Relaxed surfaces of Sc2AlSi (Amm2)

Miller indices refer to the conventional cell with roughly a = 3.8 Å, b = 4.0 Å, c = 10.2 Å. A slab's termination, or an adsorbate's site, needn't be the most stable one. Unless it was free, the lattice is the bulk crystal's, which may come from another functional.

A (001) slab (3 Al, 6 Sc and 3 Si atoms), relaxed in r2SCAN with the first 4 atoms held:
12
Lattice="3.8132 0 0 0 4.0437 0 0 0 27.9047" pbc="T T F"
Sc 0 2.022 12.534
Si 1.907 0 13.127
Al 0 0 14.73
Sc 1.907 2.022 15.371
Sc 0 0 7.567
Si 1.907 2.022 7.988
Al 0 2.022 9.647
Sc 1.907 0 10.298
Sc 0 0 17.614
Si 1.907 2.022 18.236
Al 0 2.022 19.878
Sc 1.907 0 20.291

A (111) slab (6 Al, 12 Sc and 6 Si atoms), relaxed in r2SCAN with the first 8 atoms held:
24
Lattice="5.4714 0 0 1.4943 5.3535 0 0 0 29.1987" pbc="T T F"
Al 1.298 3.543 12.803
Sc 1.146 0.7 12.972
Sc 3.982 2.794 13.563
Si 5.28 5.317 13.719
Al 5.275 0.906 15.479
Sc 1.146 3.416 15.648
Sc 2.487 0.156 16.24
Si 3.786 2.679 16.396
Al 2.67 3.321 7.348
Sc 2.619 0.512 7.71
Sc 5.415 2.742 8.293
Si 6.811 5.212 8.295
Al 1.271 0.826 10.138
Sc 2.647 3.344 10.281
Sc 3.977 0.099 10.88
Si 5.274 2.616 11.05
Al 5.275 3.607 18.153
Sc 5.103 0.772 18.346
Sc 2.491 2.874 18.888
Si 2.33 0.053 19.068
Al 3.72 0.993 20.956
Sc 5.096 3.471 21.005
Sc 1.008 0.241 21.446
Si 2.281 2.876 21.685

A (110) slab (8 Al, 16 Sc and 8 Si atoms), relaxed in r2SCAN:
32
Lattice="5.5581 0 0 0 10.1683 0 0 0 24.61" pbc="T T F"
Al 5.4 2.979 7.385
Si 2.64 9.586 7.486
Sc 5.549 0.073 7.592
Sc 2.676 2.164 7.567
Al 4.111 7.982 8.663
Si 1.314 4.443 8.775
Sc 1.339 7.357 8.823
Sc 4.113 5.057 8.964
Sc 5.435 2.224 10.232
Si 5.38 9.526 10.226
Sc 2.64 10.16 10.238
Al 2.623 2.886 10.283
Sc 3.933 7.325 11.547
Si 3.935 4.494 11.642
Sc 1.156 5.076 11.61
Al 1.151 7.944 11.609
Al 5.227 2.86 13.001
Si 2.442 9.578 12.968
Sc 5.221 10.16 13
Sc 2.444 2.241 13.063
Al 3.754 7.97 14.327
Si 0.997 4.442 14.384
Sc 3.737 5.076 14.372
Sc 0.942 7.308 14.378
Sc 2.264 10.141 15.646
Sc 5.039 2.273 15.787
Si 5.063 9.528 15.835
Al 2.266 2.898 15.947
Sc 0.829 5.157 17.018
Sc 3.702 7.248 17.043
Si 3.737 4.502 17.124
Al 0.978 8.063 17.225
